Relaxed point defects in InN (P63mc)

Each is one defect in a periodic cell, named by the atoms that it adds and removes. Nearby atoms may have rearranged, and its site needn't be the most stable one. Unless it was free, the lattice is the bulk crystal's, which may come from another functional.

In in place of one N atom (In55N53, charge +4), loosely relaxed in r2SCAN:
108
Lattice="10.6155 0 0 5.3077 9.1933 0 0 0 17.2726" pbc="T T T"
In 10.757 1.951 1.978
N 1.857 3.116 2.06
N 5.28 3.08 2.144
N 7.042 6.135 2.147
N 10.638 6.136 2.135
N 5.306 9.073 2.069
N 8.84 9.191 2.149
N 12.388 9.156 2.137
N 14.145 6.122 2.167
N 8.848 3.058 2.259
In 3.537 2.03 2.836
In 6.952 1.972 2.757
In 12.381 5.111 2.845
In 8.837 5.24 2.76
In 7.086 8.167 2.848
In 10.609 8.169 2.838
In 14.145 8.155 2.849
In 5.289 5.109 2.862
In 9.391 2.745 4.379
N 3.565 2.053 5.015
N 7.191 2.055 5.002
N 8.898 4.985 4.998
N 5.328 5.1 5.029
N 12.456 5.122 5.022
N 7.093 8.143 5.022
N 14.181 8.101 5.026
N 10.631 8.163 5.017
In 1.973 0.904 5.844
In 5.317 0.998 5.772
In 3.586 4.083 5.788
In 5.342 7.114 5.792
In 8.875 7.142 5.773
In 12.384 7.15 5.776
In 7.018 4.121 5.854
In 8.626 0.696 6.059
In 10.789 4.438 6.06
N 1.757 1.028 7.939
N 5.32 1.022 7.916
N 3.539 4.079 7.931
N 8.854 7.13 7.918
N 12.383 7.149 7.931
N 5.315 7.15 7.936
N 7.085 4.08 7.968
N 8.838 1 8.083
N 10.628 4.098 8.082
In 1.81 3.054 8.727
In 5.304 3.061 8.68
In 8.829 3.07 8.729
In 3.546 6.123 8.662
In 7.077 6.128 8.685
In 5.333 9.159 8.727
In 8.861 9.178 8.666
In 10.618 6.18 8.755
In 12.334 9.162 8.752
N 3.542 0.004 10.808
N 5.324 3.065 10.818
N 3.552 6.13 10.804
N 7.093 6.127 10.823
N 0.019 0 10.856
N 7.091 0.002 10.868
N 1.787 3.06 10.856
N 8.86 3.065 10.86
N 10.628 6.125 10.872
In 5.314 1.029 11.533
In 3.563 4.095 11.529
In 7.085 4.089 11.547
In 5.32 7.139 11.531
In 12.41 7.145 11.539
In 8.852 7.153 11.536
In 1.778 1.024 11.568
In 8.869 1.027 11.567
In 10.63 4.073 11.569
N 1.772 1.02 13.735
N 5.325 1.011 13.684
N 8.87 1.024 13.741
N 3.55 4.083 13.686
N 7.082 4.083 13.71
N 10.625 4.063 13.744
N 5.318 7.142 13.689
N 8.865 7.141 13.688
N 12.386 7.152 13.681
In 3.567 2.038 14.362
In 7.08 2.038 14.387
In 5.31 5.107 14.393
In 8.851 5.108 14.389
In 12.403 5.12 14.36
In 7.097 8.151 14.363
In 10.626 8.168 14.387
In 14.154 8.151 14.361
In 10.63 2.033 14.457
N 3.588 2.015 16.525
N 12.393 5.153 16.523
N 7.122 8.136 16.528
N 14.122 8.134 16.526
N 7.071 2.027 16.581
N 5.303 5.106 16.565
N 8.851 5.12 16.585
N 10.614 8.173 16.555
N 10.642 2.023 16.782
In 1.908 3.142 17.126
In 5.31 9.029 17.131
In 5.308 3.073 17.241
In 8.785 3.098 17.179
In 7.064 6.12 17.244
In 10.634 6.143 17.232
In 8.855 9.186 17.246
In 12.385 9.166 17.232
In 3.543 6.121 17.269

In in place of one N atom (In55N53, charge -2), relaxed in r2SCAN:
108
Lattice="10.6155 0 0 5.3077 9.1933 0 0 0 17.2726" pbc="T T T"
In 5.302 3.07 0.025
In 3.539 6.127 0.024
In 7.082 6.136 0.009
In 10.594 6.11 0.014
In 8.821 9.181 0.014
In 12.364 9.182 0.014
In 2.033 3.217 0.073
In 8.57 3.175 0.196
In 5.264 8.91 0.186
N 1.77 3.065 2.215
N 5.271 3.051 2.189
N 7.051 6.116 2.181
N 10.59 6.112 2.187
N 14.124 6.105 2.188
N 8.82 9.179 2.186
N 12.359 9.178 2.191
N 8.74 3.09 2.332
N 5.277 9.094 2.323
In 10.57 2.02 2.818
In 3.516 2.015 2.917
In 5.285 5.094 2.89
In 8.818 5.133 2.946
In 12.351 5.101 2.917
In 7.083 8.138 2.943
In 10.588 8.155 2.881
In 7.005 2.006 2.954
In 14.089 8.13 2.951
N 10.606 2.038 5.013
N 5.299 5.102 5.049
N 10.603 8.165 5.05
N 3.527 2.036 5.072
N 7.053 2.031 5.102
N 8.836 5.111 5.097
N 12.373 5.102 5.072
N 7.073 8.163 5.095
N 14.132 8.159 5.099
In 1.745 1.023 5.759
In 5.287 1.008 5.778
In 8.845 1.021 5.757
In 3.533 4.083 5.763
In 7.06 4.083 5.774
In 10.604 4.065 5.759
In 5.296 7.137 5.773
In 8.839 7.148 5.779
In 12.364 7.14 5.777
N 1.776 1.02 7.927
N 5.318 1.031 7.926
N 8.853 1.025 7.921
N 3.554 4.094 7.922
N 7.068 4.094 7.933
N 10.618 4.091 7.926
N 5.311 7.137 7.932
N 8.839 7.145 7.922
N 12.4 7.153 7.926
In 1.785 3.072 8.601
In 8.836 3.069 8.611
In 10.62 6.153 8.601
In 5.308 9.181 8.611
In 8.87 9.183 8.6
In 12.385 9.192 8.621
In 5.309 3.065 8.652
In 3.541 6.128 8.651
In 7.08 6.13 8.655
N 10.637 6.207 10.736
N 8.928 9.169 10.735
N 7.083 0.002 10.767
N 1.793 3.077 10.756
N 5.321 3.071 10.811
N 8.852 3.081 10.765
N 3.553 6.135 10.81
N 7.096 6.139 10.813
N 5.326 9.19 10.766
In 1.85 0.992 11.338
In 10.631 4.167 11.342
In 8.844 1.019 11.419
In 5.338 1.023 11.519
In 3.55 4.091 11.523
In 7.094 4.094 11.523
In 5.325 7.16 11.523
In 8.872 7.163 11.527
In 12.403 7.172 11.518
N 1.925 0.961 13.47
N 10.645 4.236 13.474
N 8.87 1.032 13.576
N 5.361 1.023 13.679
N 3.556 4.092 13.69
N 7.094 4.093 13.687
N 5.325 7.158 13.686
N 8.863 7.154 13.689
N 12.415 7.188 13.678
In 10.767 2.117 13.835
In 3.575 2.036 14.38
In 7.138 2.051 14.398
In 5.329 5.118 14.409
In 8.881 5.096 14.396
In 12.398 5.135 14.38
In 7.089 8.2 14.394
In 10.633 8.177 14.411
In 14.192 8.216 14.397
In 10.574 2.033 16.366
N 12.401 5.194 16.55
N 3.621 2.012 16.551
N 6.98 2.02 16.561
N 5.305 5.108 16.587
N 8.818 5.136 16.563
N 7.086 8.138 16.561
N 14.086 8.104 16.559
N 10.592 8.156 16.584

In in place of one N atom (In55N53, charge -4), loosely relaxed in r2SCAN:
108
Lattice="10.6155 0 0 5.3077 9.1933 0 0 0 17.2726" pbc="T T T"
In 3.519 0.024 0.033
In 5.372 3.084 0.037
In 3.574 6.14 0.034
In 7.124 6.142 0.013
In 10.627 6.104 0.029
In 12.362 9.176 0.019
In 8.663 3.106 0.146
In 2.08 3.236 0.188
In 5.236 8.939 0.208
N 3.541 0.005 2.206
N 5.337 3.069 2.203
N 3.557 6.134 2.201
N 7.095 6.126 2.184
N 10.628 6.122 2.201
N 12.385 9.187 2.194
N 1.869 3.115 2.345
N 8.807 3.085 2.3
N 5.309 9.112 2.347
In 10.648 2.046 2.825
In 5.327 5.111 2.9
In 8.856 5.124 2.937
In 10.614 8.165 2.895
In 3.597 2.029 2.962
In 7.07 2.02 2.955
In 12.401 5.151 2.966
In 7.114 8.146 2.953
In 14.119 8.153 2.972
N 10.628 2.046 5.026
N 3.561 2.042 5.112
N 7.081 2.038 5.106
N 5.314 5.111 5.06
N 8.853 5.111 5.093
N 12.394 5.124 5.115
N 7.09 8.167 5.106
N 10.62 8.171 5.063
N 14.147 8.17 5.118
In 1.767 1.028 5.767
In 5.318 1.012 5.792
In 8.871 1.033 5.775
In 3.552 4.093 5.789
In 7.075 4.09 5.783
In 10.621 4.073 5.77
In 5.311 7.143 5.788
In 8.854 7.147 5.785
In 12.378 7.157 5.804
N 1.766 1.02 7.935
N 5.301 1.033 7.939
N 8.837 1.021 7.944
N 3.547 4.097 7.949
N 7.054 4.095 7.944
N 10.609 4.092 7.939
N 5.299 7.132 7.949
N 8.827 7.142 7.933
N 12.386 7.145 7.949
In 1.773 3.07 8.61
In 8.824 3.074 8.611
In 10.602 6.148 8.619
In 5.301 9.177 8.612
In 8.853 9.18 8.613
In 12.359 9.184 8.62
In 5.298 3.063 8.671
In 7.067 6.128 8.67
In 14.144 6.128 8.677
N 8.88 9.161 10.749
N 5.291 3.06 10.833
N 8.819 3.074 10.765
N 12.384 3.074 10.761
N 7.062 6.129 10.831
N 14.133 6.13 10.838
N 10.595 6.193 10.754
N 12.316 9.165 10.756
N 15.91 9.179 10.765
In 1.808 0.996 11.366
In 8.783 0.994 11.354
In 10.605 4.148 11.358
In 5.288 1.011 11.539
In 3.519 4.083 11.545
In 7.067 4.083 11.535
In 5.293 7.159 11.538
In 8.834 7.157 11.547
In 12.359 7.156 11.544
N 1.843 0.971 13.485
N 8.72 0.963 13.476
N 10.596 4.209 13.48
N 5.276 1.015 13.7
N 3.524 4.086 13.709
N 7.062 4.08 13.699
N 12.362 7.147 13.705
N 5.289 7.154 13.701
N 8.815 7.151 13.71
In 10.57 2.057 13.856
In 3.487 2.036 14.425
In 7.077 2.025 14.391
In 5.299 5.112 14.421
In 8.853 5.088 14.404
In 12.349 5.084 14.418
In 7.045 8.215 14.412
In 10.591 8.167 14.432
In 14.141 8.204 14.399
In 10.77 2.042 16.357
N 3.693 2.041 16.586
N 7.027 2.006 16.553
N 5.342 5.122 16.593
N 8.855 5.105 16.573
N 12.442 5.214 16.58
N 14.085 8.115 16.56
N 7.083 8.163 16.583
N 10.581 8.153 16.604

In in place of one N atom (In55N53, charge +3, atomic moments summing to 0.6 μB), loosely relaxed in r2SCAN:
108
Lattice="10.6155 0 0 5.3077 9.1933 0 0 0 17.2726" pbc="T T T"
In 3.542 6.116 0
In 10.745 1.952 2.008
N 1.856 3.108 2.062
N 7.029 6.132 2.137
N 10.634 6.134 2.137
N 5.304 9.07 2.063
N 8.836 9.181 2.149
N 12.387 9.15 2.138
N 5.272 3.066 2.151
N 8.828 3.063 2.23
N 14.139 6.111 2.166
In 6.954 1.967 2.776
In 8.825 5.248 2.772
In 3.528 2.016 2.866
In 5.285 5.099 2.869
In 12.373 5.103 2.86
In 14.146 8.145 2.853
In 7.081 8.161 2.866
In 10.606 8.166 2.853
In 9.403 2.793 4.37
N 3.533 2.026 5.039
N 7.221 2.048 5.014
N 8.871 5.035 5.005
N 5.314 5.08 5.034
N 12.457 5.128 5.032
N 7.086 8.138 5.026
N 14.182 8.078 5.022
N 10.636 8.175 5.025
In 1.795 0.954 5.8
In 5.31 1.008 5.775
In 3.571 4.06 5.792
In 5.349 7.102 5.786
In 8.858 7.174 5.774
In 12.385 7.159 5.78
In 7.023 4.123 5.853
In 8.727 0.702 6.033
In 10.765 4.451 6.044
N 1.773 1.026 7.944
N 5.331 1.028 7.922
N 3.545 4.082 7.94
N 5.32 7.149 7.937
N 8.865 7.144 7.927
N 12.39 7.153 7.937
N 7.091 4.083 7.972
N 8.851 0.999 8.078
N 10.637 4.104 8.077
In 3.554 0 8.656
In 1.814 3.046 8.719
In 5.31 3.064 8.68
In 8.841 3.068 8.718
In 3.551 6.125 8.658
In 7.088 6.136 8.676
In 5.352 9.165 8.719
In 12.35 9.171 8.74
In 10.622 6.184 8.75
N 3.55 0.005 10.811
N 5.328 3.066 10.822
N 3.554 6.13 10.806
N 7.097 6.127 10.819
N 7.097 0.003 10.865
N 1.789 3.061 10.856
N 8.864 3.064 10.856
N 10.633 6.125 10.872
N 5.331 9.19 10.857
In 5.319 1.027 11.53
In 3.564 4.094 11.526
In 7.09 4.09 11.541
In 5.324 7.137 11.526
In 12.413 7.146 11.536
In 8.857 7.157 11.529
In 1.785 1.023 11.558
In 8.875 1.026 11.562
In 10.634 4.073 11.563
N 1.773 1.02 13.73
N 5.326 1.01 13.684
N 8.873 1.023 13.739
N 3.551 4.082 13.686
N 7.086 4.082 13.706
N 10.626 4.061 13.74
N 5.319 7.138 13.688
N 8.867 7.141 13.684
N 12.389 7.149 13.681
In 3.568 2.036 14.362
In 7.081 2.037 14.384
In 5.313 5.102 14.393
In 8.854 5.109 14.387
In 12.403 5.117 14.361
In 7.1 8.151 14.36
In 10.628 8.167 14.386
In 14.157 8.15 14.362
In 10.633 2.032 14.457
N 3.586 2.011 16.524
N 12.392 5.146 16.523
N 7.122 8.135 16.523
N 14.124 8.131 16.526
N 7.069 2.024 16.574
N 5.301 5.098 16.564
N 8.852 5.118 16.578
N 10.616 8.169 16.553
N 10.639 2.023 16.772
In 1.903 3.134 17.135
In 5.312 9.033 17.135
In 8.782 3.097 17.184
In 7.063 6.117 17.243
In 10.634 6.14 17.239
In 12.385 9.166 17.238
In 5.307 3.065 17.251
In 8.856 9.182 17.253

In in place of one N atom (In55N53, charge +1, atomic moments summing to 0.7 μB), loosely relaxed in r2SCAN:
108
Lattice="10.6155 0 0 5.3077 9.1933 0 0 0 17.2726" pbc="T T T"
In 5.273 3.036 0.024
In 3.515 6.083 0.017
In 7.06 6.097 0.019
In 10.596 6.113 0.009
In 8.837 9.156 0.01
In 10.431 1.922 1.907
N 8.66 3.121 1.981
N 5.283 8.983 1.986
N 5.247 3.019 2.186
N 12.335 3.02 2.19
N 7.052 6.094 2.17
N 10.587 6.102 2.17
N 14.115 6.067 2.173
N 8.824 9.149 2.171
N 12.376 9.166 2.164
In 3.501 1.98 2.901
In 7.038 2.016 2.861
In 5.287 5.07 2.882
In 8.826 5.076 2.889
In 12.338 5.083 2.901
In 7.057 8.135 2.889
In 10.602 8.144 2.882
In 14.132 8.115 2.856
In 10.869 2.245 4.474
N 7.124 2.066 5.043
N 5.296 5.085 5.048
N 8.786 5.202 5.046
N 7.114 8.084 5.049
N 14.198 8.162 5.029
N 3.561 2.028 5.083
N 12.423 5.178 5.074
N 10.657 8.205 5.053
In 5.346 1.041 5.785
In 3.537 4.087 5.788
In 7.082 4.121 5.777
In 5.338 7.119 5.771
In 8.892 7.19 5.794
In 12.415 7.196 5.795
In 1.938 0.825 5.939
In 8.718 0.909 5.859
In 10.569 4.406 5.919
N 5.355 1.054 7.948
N 3.555 4.108 7.95
N 7.101 4.115 7.94
N 5.331 7.173 7.935
N 8.892 1.061 7.967
N 10.641 4.167 8.038
N 8.889 7.194 7.963
N 12.421 7.201 7.958
N 1.829 1.026 8.053
In 7.107 6.161 8.646
In 0.034 0.004 8.682
In 3.612 0.023 8.722
In 7.107 0.036 8.701
In 1.793 3.095 8.676
In 5.329 3.101 8.658
In 8.865 3.114 8.674
In 3.566 6.15 8.657
In 10.654 6.207 8.726
N 0.014 0.018 10.836
N 7.106 0.033 10.846
N 1.785 3.088 10.836
N 5.322 3.089 10.815
N 8.862 3.088 10.831
N 3.555 6.148 10.815
N 7.096 6.155 10.803
N 3.556 0.032 10.86
N 10.638 6.151 10.865
In 1.776 1.052 11.539
In 5.326 1.053 11.53
In 8.878 1.054 11.549
In 3.555 4.109 11.529
In 7.087 4.115 11.515
In 10.634 4.099 11.541
In 5.325 7.162 11.519
In 8.86 7.176 11.516
In 12.41 7.173 11.529
N 1.745 1.028 13.721
N 5.286 1.006 13.681
N 8.852 1.023 13.724
N 3.537 4.083 13.697
N 7.071 4.084 13.681
N 10.613 4.06 13.72
N 5.306 7.139 13.684
N 12.365 7.138 13.681
N 8.859 7.156 13.66
In 8.842 5.128 14.345
In 3.536 2.037 14.391
In 7.044 2.031 14.353
In 5.306 5.101 14.408
In 12.382 5.105 14.39
In 14.133 8.147 14.356
In 7.093 8.154 14.35
In 10.61 8.166 14.404
In 10.607 2.035 14.46
N 6.989 1.989 16.507
N 8.83 5.153 16.499
N 7.123 8.104 16.502
N 14.08 8.096 16.509
N 3.529 1.998 16.559
N 5.29 5.074 16.576
N 12.357 5.093 16.558
N 10.602 8.147 16.568
N 10.571 1.997 16.757
In 8.675 3.131 17.088
In 5.297 8.98 17.096
In 1.829 3.079 17.229
In 12.366 9.165 17.27

In in place of one N atom (In55N53, charge -1, atomic moments summing to 0.7 μB), relaxed in r2SCAN:
108
Lattice="10.6155 0 0 5.3077 9.1933 0 0 0 17.2726" pbc="T T T"
In 5.303 3.063 0.016
In 7.074 6.13 0.011
In 10.605 6.126 0.014
In 14.151 6.128 0.015
In 8.841 9.182 0.014
In 12.388 9.192 0.017
In 2.041 3.224 0.171
In 8.58 3.241 0.175
In 5.326 8.886 0.167
N 5.288 3.05 2.181
N 7.06 6.116 2.181
N 10.6 6.116 2.186
N 14.134 6.114 2.181
N 8.831 9.182 2.186
N 12.373 9.183 2.188
N 1.804 3.081 2.293
N 8.768 3.088 2.303
N 5.292 9.11 2.299
In 10.594 2.027 2.824
In 3.548 2.01 2.941
In 7.029 2.013 2.941
In 5.291 5.094 2.884
In 8.831 5.133 2.944
In 12.364 5.128 2.941
In 7.093 8.142 2.942
In 14.108 8.14 2.939
In 10.601 8.16 2.879
N 10.607 2.038 5.017
N 5.299 5.101 5.044
N 10.609 8.167 5.048
N 3.536 2.035 5.09
N 7.061 2.034 5.091
N 8.839 5.111 5.093
N 12.377 5.108 5.09
N 7.077 8.163 5.092
N 14.139 8.162 5.09
In 1.749 1.022 5.76
In 5.299 1.008 5.779
In 8.847 1.021 5.758
In 3.537 4.084 5.771
In 7.062 4.085 5.77
In 10.607 4.066 5.76
In 5.3 7.136 5.769
In 8.845 7.149 5.78
In 12.37 7.148 5.778
N 1.774 1.021 7.926
N 5.312 1.033 7.925
N 8.847 1.022 7.924
N 3.555 4.095 7.929
N 7.068 4.095 7.928
N 10.618 4.09 7.926
N 5.311 7.137 7.928
N 8.842 7.148 7.925
N 12.398 7.149 7.924
In 1.785 3.072 8.605
In 8.837 3.071 8.607
In 10.62 6.149 8.607
In 5.309 9.18 8.608
In 8.866 9.186 8.609
In 12.374 9.186 8.613
In 5.311 3.065 8.653
In 3.541 6.13 8.653
In 7.081 6.13 8.652
N 10.632 6.193 10.743
N 8.909 9.177 10.746
N 0.014 -0.001 10.762
N 1.794 3.079 10.757
N 5.322 3.071 10.811
N 8.851 3.079 10.761
N 3.552 6.139 10.811
N 7.093 6.139 10.809
N 12.36 9.18 10.752
In 1.836 1.003 11.36
In 8.815 1.005 11.374
In 10.632 4.155 11.358
In 5.325 1.024 11.522
In 3.552 4.094 11.52
In 7.095 4.095 11.52
In 5.324 7.163 11.52
In 8.869 7.163 11.52
In 12.395 7.165 11.521
N 1.866 0.979 13.501
N 8.787 0.985 13.517
N 10.629 4.19 13.498
N 5.324 1.025 13.686
N 3.549 4.09 13.688
N 7.088 4.089 13.685
N 5.318 7.155 13.684
N 8.858 7.155 13.68
N 12.398 7.161 13.684
In 10.645 2.059 13.839
In 3.539 2.04 14.378
In 7.11 2.045 14.385
In 5.322 5.115 14.402
In 8.872 5.1 14.385
In 12.383 5.107 14.379
In 7.084 8.196 14.385
In 10.625 8.175 14.408
In 14.173 8.198 14.386
In 10.598 2.041 16.389
N 8.822 5.177 16.549
N 7.125 8.119 16.548
N 3.594 2.023 16.556
N 7.016 2.034 16.562
N 5.302 5.104 16.581
N 12.397 5.167 16.554
N 14.117 8.123 16.56
N 10.618 8.171 16.584
